Relaxed structures: P21/m HfSe3(001) on I-42d AgInTe2(110)

6 cells of HfSe3(001) on 2 of AgInTe2(110), with [1-20] along [1-10]; the film is strained by +0.3% and −3.2% in the plane and +1.4% along its normal. The learned potential PET-MAD placed the film on the substrate, for up to three pairs of terminations. DFT then relaxed up to 6 Å on each side of the interface, with the rest of the substrate held and the rest of the film rigid, and the same atoms of each slab alone.

The interface (20 Ag, 36 Hf, 20 In, 108 Se and 40 Te atoms), relaxed in r2SCAN+rVV10:
224
Lattice="5.3875 7.4418 0 -10.2796 7.4418 0 0 0 64" pbc="T T F"
Te -1.247 6.55 7.065
Te -3.693 13.991 7.065
Te -6.416 10.289 7.566
Te 1.418 10.289 7.566
In -1.621 4.16 8.263
Ag -6.917 7.601 8.316
Ag 0.917 7.601 8.316
In -4.067 11.602 8.263
Ag -2.165 7.15 9.586
Ag -4.611 14.591 9.586
Te 0.016 2.611 9.894
In 2.587 3.719 9.888
Te -4.969 6.512 9.897
Te 2.864 6.512 9.897
Te -2.43 10.053 9.894
In 0.141 11.161 9.888
Ag -1.223 3.721 12.139
Te -1.173 6.496 12.12
In -6.363 7.442 12.139
In 1.471 7.442 12.139
Ag -3.669 11.163 12.139
Te -3.619 13.938 12.12
Te -3.843 2.807 12.159
Te -6.289 10.248 12.159
In 0 0 14.436
Te 0.073 2.807 14.417
Ag -5.14 3.721 14.436
Ag 2.694 3.721 14.436
In -2.446 7.442 14.436
Te -2.373 10.248 14.417
Te -5.089 6.496 14.456
Te 2.744 6.496 14.456
In -1.223 3.721 16.733
Ag -6.363 7.442 16.733
Ag 1.471 7.442 16.733
Te -6.312 10.217 16.713
Te 1.521 10.217 16.713
In -3.669 11.163 16.733
Te -8.983 6.527 16.753
Te -1.15 6.528 16.753
Ag 0 0 19.03
Te 0.05 2.775 19.049
In -5.14 3.721 19.03
In 2.694 3.721 19.03
Te -5.066 6.527 19.01
Te 2.767 6.527 19.01
Ag -2.446 7.442 19.03
Te -2.396 10.217 19.049
Te -3.843 2.807 21.346
Ag -1.223 3.721 21.327
Te -1.173 6.496 21.307
In -6.363 7.442 21.327
In 1.471 7.442 21.327
Te -6.289 10.248 21.346
Ag -3.669 11.163 21.327
Te -3.619 13.938 21.307
In 0 0 23.624
Te 0.073 2.807 23.604
Ag -5.14 3.721 23.624
Ag 2.694 3.721 23.624
Te -5.089 6.496 23.643
Te 2.744 6.496 23.643
In -2.446 7.442 23.624
Te -2.373 10.248 23.604
In -1.287 3.705 25.913
Te -8.887 6.515 25.871
Te -1.088 6.514 25.892
Te -6.334 10.067 25.862
Te 1.492 10.1 25.882
In -3.742 11.154 25.902
Ag -6.139 7.222 26.12
Ag 1.635 7.259 26.085
In -5.483 4.142 27.605
In 2.37 4.126 27.573
Ag -2.901 7.66 27.568
Ag 5.004 7.695 27.559
Te -0.031 2.897 28.28
Te -2.491 10.317 28.254
Te 2.718 6.623 28.501
Te -5.167 6.628 28.592
Se -1.624 1.475 31.623
Se 1.91 2.738 31.607
Se -2.409 4.261 31.58
Se 0.261 7.678 31.629
Se -7.56 7.966 31.588
Se -4.042 9.195 31.601
Se -0.511 10.471 31.565
Se -4.867 11.402 31.594
Se -6.765 5.215 31.696
Se 1.099 5.482 31.667
Se -3.233 6.462 31.698
Se 4.624 6.725 31.665
Hf 0.566 1.012 33.24
Hf -6.207 9.68 33.224
Hf -2.704 10.909 33.236
Hf -4.572 4.717 33.251
Hf -1.066 5.956 33.257
Hf 2.439 7.205 33.257
Se -0.255 3.479 34.256
Se 3.257 4.719 34.256
Se -5.393 7.202 34.257
Se -1.88 8.442 34.257
Se 1.625 9.682 34.256
Se -3.516 13.402 34.257
Se -2.823 5.337 35.228
Se 0.687 6.583 35.23
Se 4.203 7.825 35.221
Se -7.956 9.063 35.21
Se -4.458 10.302 35.209
Se -0.948 11.537 35.216
Hf -2.009 2.86 36.231
Hf 1.5 4.1 36.231
Hf -7.149 6.58 36.231
Hf -3.64 7.821 36.231
Hf -0.131 9.061 36.231
Hf -5.271 12.782 36.231
Se 0.046 2.335 37.86
Se -4.051 3.38 37.863
Se -0.542 4.62 37.863
Se 2.967 5.86 37.863
Se -5.094 6.056 37.86
Se -9.191 7.101 37.863
Se -1.585 7.296 37.86
Se -5.682 8.341 37.863
Se 1.924 8.536 37.86
Se -2.173 9.581 37.863
Se -6.725 11.017 37.86
Se -3.216 12.257 37.86
Se -2.717 5.34 41.141
Se 0.792 6.581 41.141
Se 4.301 7.821 41.141
Se -7.856 9.061 41.141
Se -4.348 10.302 41.141
Se -0.838 11.542 41.141
Se -2.174 3.049 41.156
Se 1.335 4.289 41.156
Se -7.314 6.769 41.156
Se -3.804 8.01 41.156
Se -0.295 9.25 41.156
Se -5.435 12.971 41.156
Hf -4.201 3.578 42.791
Hf -0.692 4.819 42.791
Hf 2.817 6.059 42.791
Hf -9.341 7.299 42.791
Hf -5.832 8.54 42.791
Hf -2.323 9.78 42.791
Se 0.123 2.34 43.798
Se -5.016 6.061 43.798
Se -1.507 7.301 43.798
Se 2.002 8.542 43.798
Se -6.647 11.022 43.798
Se -3.138 12.262 43.798
Se -2.449 4.203 44.761
Se 1.06 5.444 44.761
Se 4.569 6.684 44.761
Se -7.589 7.924 44.761
Se -4.08 9.165 44.761
Se -0.571 10.405 44.761
Hf -1.636 1.724 45.775
Hf 1.873 2.964 45.775
Hf -6.776 5.444 45.775
Hf -3.267 6.685 45.775
Hf 0.242 7.925 45.775
Hf -4.897 11.646 45.775
Se 0.419 1.199 47.404
Se -0.169 3.484 47.407
Se 3.341 4.724 47.407
Se -4.721 4.92 47.404
Se -1.211 6.16 47.404
Se -5.308 7.205 47.407
Se 2.298 7.4 47.404
Se -1.799 8.445 47.407
Se 1.71 9.686 47.407
Se -6.351 9.881 47.404
Se -2.842 11.121 47.404
Se -3.43 13.407 47.407
Se -1.8 1.913 50.7
Se 1.709 3.153 50.7
Se -2.343 4.205 50.685
Se 1.166 5.445 50.685
Se -6.94 5.634 50.7
Se 4.675 6.685 50.685
Se -3.431 6.874 50.7
Se -7.483 7.926 50.685
Se 0.078 8.114 50.7
Se -3.974 9.166 50.685
Se -0.465 10.406 50.685
Se -5.062 11.835 50.7
Hf -0.318 3.683 52.335
Hf 3.191 4.923 52.335
Hf -5.458 7.404 52.335
Hf -1.949 8.644 52.335
Hf 1.56 9.884 52.335
Hf -3.58 13.605 52.335
Se 0.498 1.202 53.351
Se -4.642 4.923 53.351
Se -1.133 6.163 53.351
Se 2.376 7.403 53.351
Se -6.272 9.884 53.351
Se -2.763 11.124 53.351
Se -2.074 3.062 54.302
Se 1.435 4.303 54.302
Se -7.213 6.783 54.302
Se -3.704 8.024 54.302
Se -0.195 9.264 54.302
Se -5.335 12.985 54.302
Hf -2.887 5.542 55.336
Hf 0.622 6.783 55.336
Hf 4.131 8.023 55.336
Hf -8.027 9.263 55.336
Hf -4.518 10.504 55.336
Hf -1.009 11.744 55.336
Se 0.095 2.312 56.94
Se -4.235 3.808 56.943
Se -0.726 5.049 56.943
Se -5.045 6.033 56.94
Se 2.783 6.289 56.943
Se -1.535 7.274 56.94
Se -9.375 7.529 56.943
Se 1.974 8.514 56.94
Se -5.866 8.77 56.943
Se -2.357 10.01 56.943
Se -6.675 10.995 56.94
Se -3.166 12.235 56.94

The strained slab of P21/m HfSe3(001) alone (36 Hf and 108 Se atoms), relaxed in r2SCAN+rVV10:
144
Lattice="5.3875 7.4418 0 -10.2796 7.4418 0 0 0 38.4" pbc="T T F"
Se -2.395 4.26 6.532
Se 1.115 5.496 6.538
Se 4.623 6.741 6.532
Se -7.534 7.978 6.537
Se -4.026 9.221 6.532
Se -0.515 10.458 6.537
Se -1.619 1.488 6.564
Se 1.891 2.724 6.558
Se -6.758 5.205 6.558
Se -3.25 6.449 6.563
Se 0.26 7.685 6.558
Se -4.881 11.41 6.564
Hf 0.565 1.003 8.168
Hf -4.575 4.724 8.168
Hf -1.066 5.964 8.168
Hf 2.443 7.204 8.168
Hf -6.206 9.685 8.168
Hf -2.696 10.925 8.168
Se -0.25 3.484 9.182
Se 3.259 4.725 9.182
Se -5.39 7.205 9.182
Se -1.881 8.446 9.182
Se 1.628 9.686 9.182
Se -3.512 13.407 9.182
Se -2.82 5.344 10.142
Se 0.689 6.585 10.142
Se 4.198 7.825 10.142
Se -7.96 9.066 10.142
Se -4.45 10.306 10.142
Se -0.941 11.546 10.142
Hf -2.006 2.864 11.155
Hf 1.503 4.104 11.155
Hf -7.146 6.585 11.155
Hf -3.637 7.825 11.155
Hf -0.128 9.066 11.155
Hf -5.268 12.787 11.155
Se 0.049 2.339 12.784
Se -4.048 3.384 12.787
Se -0.539 4.625 12.787
Se 2.97 5.865 12.787
Se -5.091 6.06 12.784
Se -9.188 7.105 12.787
Se -1.582 7.301 12.784
Se -5.679 8.345 12.787
Se 1.927 8.541 12.784
Se -2.17 9.586 12.787
Se -6.722 11.021 12.784
Se -3.213 12.262 12.784
Se -2.171 3.053 16.081
Se 1.338 4.294 16.081
Se -2.714 5.345 16.065
Se 0.795 6.585 16.065
Se -7.311 6.774 16.081
Se 4.304 7.826 16.065
Se -3.802 8.014 16.081
Se -7.854 9.066 16.065
Se -0.293 9.255 16.081
Se -4.345 10.306 16.065
Se -0.836 11.547 16.065
Se -5.432 12.976 16.081
Hf -4.198 3.583 17.716
Hf -0.689 4.823 17.716
Hf 2.82 6.064 17.716
Hf -9.338 7.304 17.716
Hf -5.829 8.544 17.716
Hf -2.32 9.784 17.716
Se 0.126 2.345 18.723
Se -5.013 6.066 18.723
Se -1.504 7.306 18.723
Se 2.005 8.546 18.723
Se -6.644 11.027 18.723
Se -3.135 12.267 18.723
Se -2.446 4.208 19.686
Se 1.063 5.448 19.686
Se 4.572 6.689 19.686
Se -7.586 7.929 19.686
Se -4.077 9.169 19.686
Se -0.568 10.41 19.686
Hf -1.633 1.728 20.699
Hf 1.876 2.969 20.699
Hf -6.773 5.449 20.699
Hf -3.264 6.689 20.699
Hf 0.245 7.93 20.699
Hf -4.894 11.651 20.699
Se 0.422 1.203 22.328
Se -0.166 3.489 22.331
Se 3.344 4.729 22.331
Se -4.718 4.924 22.328
Se -1.209 6.165 22.328
Se -5.305 7.21 22.331
Se 2.3 7.405 22.328
Se -1.796 8.45 22.331
Se 1.713 9.69 22.331
Se -6.348 9.886 22.328
Se -2.839 11.126 22.328
Se -3.427 13.411 22.331
Se -1.798 1.917 25.625
Se 1.712 3.158 25.625
Se -2.34 4.209 25.609
Se 1.169 5.449 25.609
Se -6.937 5.638 25.625
Se 4.678 6.69 25.609
Se -3.428 6.879 25.625
Se -7.48 7.93 25.609
Se 0.081 8.119 25.625
Se -3.971 9.17 25.609
Se -0.462 10.411 25.609
Se -5.059 11.84 25.625
Hf -0.315 3.687 27.259
Hf 3.193 4.928 27.259
Hf -5.455 7.408 27.259
Hf -1.946 8.649 27.259
Hf 1.563 9.889 27.259
Hf -3.577 13.61 27.259
Se 0.501 1.206 28.275
Se -4.639 4.927 28.275
Se -1.13 6.168 28.275
Se 2.379 7.408 28.275
Se -6.27 9.889 28.275
Se -2.76 11.129 28.275
Se -2.071 3.067 29.226
Se 1.438 4.307 29.226
Se -7.21 6.788 29.226
Se -3.701 8.028 29.226
Se -0.192 9.268 29.226
Se -5.332 12.989 29.226
Hf -2.884 5.547 30.26
Hf 0.625 6.787 30.26
Hf 4.134 8.027 30.26
Hf -8.024 9.268 30.26
Hf -4.515 10.508 30.26
Hf -1.006 11.748 30.26
Se 0.098 2.317 31.864
Se -4.232 3.813 31.867
Se -0.723 5.053 31.867
Se -5.042 6.038 31.864
Se 2.786 6.294 31.867
Se -1.532 7.278 31.864
Se -9.372 7.534 31.867
Se 1.977 8.519 31.864
Se -5.863 8.774 31.867
Se -2.354 10.014 31.867
Se -6.672 10.999 31.864
Se -3.163 12.24 31.864
